Relaxed structures: I-42d CaGeN2(110) on Fd-3m Ge(111)

2 cells of CaGeN2(110) on 4 of Ge(111), with [001] along [1-21]; the film is strained by +4.1% and −1.9% in the plane and −2.1% along its normal. The learned potential PET-MAD placed the film on the substrate, for up to three pairs of terminations. DFT then relaxed up to 6 Å on each side of the interface, with the rest of the substrate held and the rest of the film rigid, and the same atoms of each slab alone.

The interface (20 Ca, 76 Ge, 4 H and 40 N atoms), relaxed in r2SCAN+rVV10:
140
Lattice="0 6.9296 0 -8.0016 0 0 0 0 56" pbc="T T F"
H -5.991 1.156 7.218
H -1.99 1.156 7.218
H -7.991 4.621 7.218
H -3.99 4.621 7.218
Ge -5.992 1.157 8.759
Ge -1.992 1.157 8.759
Ge -7.993 4.622 8.759
Ge -3.992 4.622 8.759
Ge -7.994 2.312 9.539
Ge -3.993 2.312 9.539
Ge -5.993 5.776 9.539
Ge -1.992 5.776 9.539
Ge -7.994 2.311 11.983
Ge -3.993 2.311 11.983
Ge -5.994 5.775 11.983
Ge -1.993 5.775 11.983
Ge -7.995 0.001 12.806
Ge -3.994 0.001 12.806
Ge -5.994 3.465 12.806
Ge -1.994 3.465 12.806
Ge -4.001 0 15.255
Ge 0 0 15.255
Ge -6.001 3.465 15.255
Ge -2 3.465 15.255
Ge -6.001 1.155 16.071
Ge -2 1.155 16.071
Ge -4.001 4.62 16.071
Ge 0 4.62 16.071
Ge -6.001 1.155 18.521
Ge -2 1.155 18.521
Ge -4.001 4.62 18.521
Ge 0 4.62 18.521
Ge -4.001 2.31 19.338
Ge 0 2.31 19.338
Ge -6.001 5.775 19.338
Ge -2 5.775 19.338
Ge -4.001 2.31 21.788
Ge 0 2.31 21.788
Ge -6.001 5.775 21.788
Ge -2 5.775 21.788
Ge -4.001 0 22.605
Ge 0 0 22.605
Ge -6.001 3.465 22.605
Ge -2 3.465 22.605
Ge -0.049 0.016 25.036
Ge -5.965 3.486 25.026
Ge -3.988 0.011 25.097
Ge -1.99 3.426 25.078
Ge -6.047 1.172 25.779
Ge -7.98 4.619 25.773
Ge -3.964 4.608 25.908
Ge -1.998 1.137 26.04
Ge -6.135 1.125 28.183
Ge -7.809 4.709 28.167
Ge -4.04 4.633 28.38
Ge -1.986 1.153 28.594
Ge -4.208 2.192 29.124
Ge -7.947 2.512 29.221
Ge -1.832 5.556 29.23
Ge -5.963 5.892 29.331
N -4.763 1.972 30.947
N -1.448 5.106 31.059
Ca -0.038 0.192 31.246
Ca -4.048 4.218 31.449
Ge -0.035 3.879 31.48
Ge -3.773 0.765 31.786
N -6.318 4.443 32
N -2.033 0.994 32.09
N -4.356 6.474 32.984
N -0.481 3.293 33.176
Ca -6.027 2.373 33.253
Ge -6.024 5.645 33.373
Ca -1.863 5.76 33.368
Ge -1.934 2.232 33.477
N -7.585 6.624 33.604
N -3.663 2.97 33.684
N -5.592 4.847 34.998
N -1.602 1.326 35.052
Ge -7.928 0.54 35.268
Ca -3.968 0.606 35.256
Ge -3.951 3.967 35.261
Ca -7.94 4.102 35.331
N -6.265 1.35 35.538
N -2.27 4.764 35.565
N -4.265 3.046 36.851
N -0.264 6.511 36.851
Ge -5.94 2.252 37.146
Ca -1.938 2.357 37.145
Ge -1.939 5.716 37.146
Ca -5.939 5.822 37.145
N -7.616 3.042 37.443
N -3.615 6.506 37.443
N -5.615 1.31 38.731
N -1.614 4.775 38.731
Ge -3.94 0.518 39.029
Ca -7.94 0.623 39.029
Ge -7.941 3.983 39.029
Ca -3.939 4.088 39.029
N -2.263 1.312 39.324
N -6.264 4.777 39.324
N -0.264 3.046 40.616
N -4.265 6.511 40.616
Ge -1.939 2.252 40.91
Ca -5.939 2.357 40.91
Ge -5.94 5.716 40.91
Ca -1.938 5.822 40.91
N -3.615 3.042 41.207
N -7.616 6.506 41.207
N -1.614 1.31 42.496
N -5.615 4.775 42.496
Ge -7.941 0.518 42.793
Ca -3.939 0.623 42.794
Ge -3.94 3.983 42.793
Ca -7.94 4.088 42.794
N -6.264 1.312 43.088
N -2.263 4.777 43.088
N -4.264 3.034 44.369
N -0.263 6.499 44.369
Ca -1.955 2.408 44.626
Ca -5.956 5.872 44.626
Ge -5.939 2.256 44.675
Ge -1.938 5.721 44.675
N -7.622 3.034 44.94
N -3.621 6.499 44.94
N -5.607 1.325 46.279
N -1.606 4.79 46.279
Ge -3.934 0.508 46.514
Ge -7.935 3.973 46.514
Ca -0.002 0.685 46.579
Ca -4.003 4.15 46.579
N -2.296 1.331 46.783
N -6.296 4.796 46.783
N -0.201 2.919 48.035
N -4.201 6.384 48.035
Ge -1.986 2.517 48.133
Ge -5.986 5.982 48.133
Ca -6.044 2.088 48.64
Ca -2.043 5.553 48.64
N -7.29 0.009 48.777
N -3.29 3.474 48.777

The strained slab of I-42d CaGeN2(110) alone (20 Ca, 20 Ge and 40 N atoms), relaxed in r2SCAN+rVV10:
80
Lattice="0 6.9296 0 -8.0016 0 0 0 0 30.72" pbc="T T F"
N -5.296 1.749 6.554
N -1.295 5.214 6.554
Ca -0.042 0.361 6.701
Ca -4.043 3.826 6.7
Ge -3.983 0.796 7.2
Ge -7.984 4.26 7.2
N -2.191 1.188 7.294
N -6.192 4.652 7.294
N -0.293 3.079 8.552
N -4.293 6.544 8.552
Ca -5.997 2.423 8.747
Ca -1.997 5.888 8.747
Ge -1.928 2.245 8.812
Ge -5.929 5.71 8.812
N -3.601 3.07 9.046
N -7.601 6.534 9.046
N -1.615 1.313 10.392
N -5.616 4.778 10.392
Ge -7.934 0.53 10.653
Ca -3.952 0.681 10.706
Ge -3.933 3.995 10.652
Ca -7.953 4.146 10.706
N -6.258 1.308 10.959
N -2.257 4.773 10.959
N -4.26 3.052 12.241
N -0.259 6.517 12.241
Ge -5.935 2.258 12.536
Ca -1.933 2.363 12.535
Ge -1.934 5.723 12.536
Ca -5.934 5.828 12.535
N -7.611 3.048 12.833
N -3.61 6.513 12.833
N -5.61 1.316 14.121
N -1.609 4.781 14.121
Ge -3.935 0.525 14.419
Ca -7.935 0.63 14.419
Ge -7.936 3.989 14.419
Ca -3.934 4.094 14.419
N -2.258 1.319 14.714
N -6.259 4.783 14.714
N -0.259 3.052 16.006
N -4.26 6.517 16.006
Ge -1.934 2.258 16.3
Ca -5.934 2.363 16.3
Ge -5.935 5.723 16.3
Ca -1.933 5.828 16.3
N -3.61 3.048 16.597
N -7.611 6.513 16.597
N -1.609 1.316 17.886
N -5.61 4.781 17.886
Ge -7.936 0.525 18.183
Ca -3.934 0.63 18.183
Ge -3.935 3.989 18.183
Ca -7.935 4.094 18.183
N -6.259 1.319 18.478
N -2.258 4.783 18.478
N -4.259 3.04 19.759
N -0.258 6.505 19.759
Ca -1.951 2.414 20.016
Ca -5.951 5.879 20.016
Ge -5.934 2.262 20.065
Ge -1.933 5.727 20.065
N -7.617 3.04 20.329
N -3.616 6.505 20.329
N -5.602 1.331 21.669
N -1.601 4.796 21.669
Ge -3.93 0.514 21.904
Ge -7.93 3.979 21.904
Ca -7.999 0.692 21.969
Ca -3.998 4.157 21.969
N -2.291 1.337 22.173
N -6.292 4.802 22.173
N -0.196 2.926 23.425
N -4.197 6.39 23.425
Ge -1.981 2.523 23.523
Ge -5.981 5.988 23.523
Ca -6.039 2.094 24.03
Ca -2.038 5.559 24.03
N -7.285 0.015 24.167
N -3.285 3.48 24.167
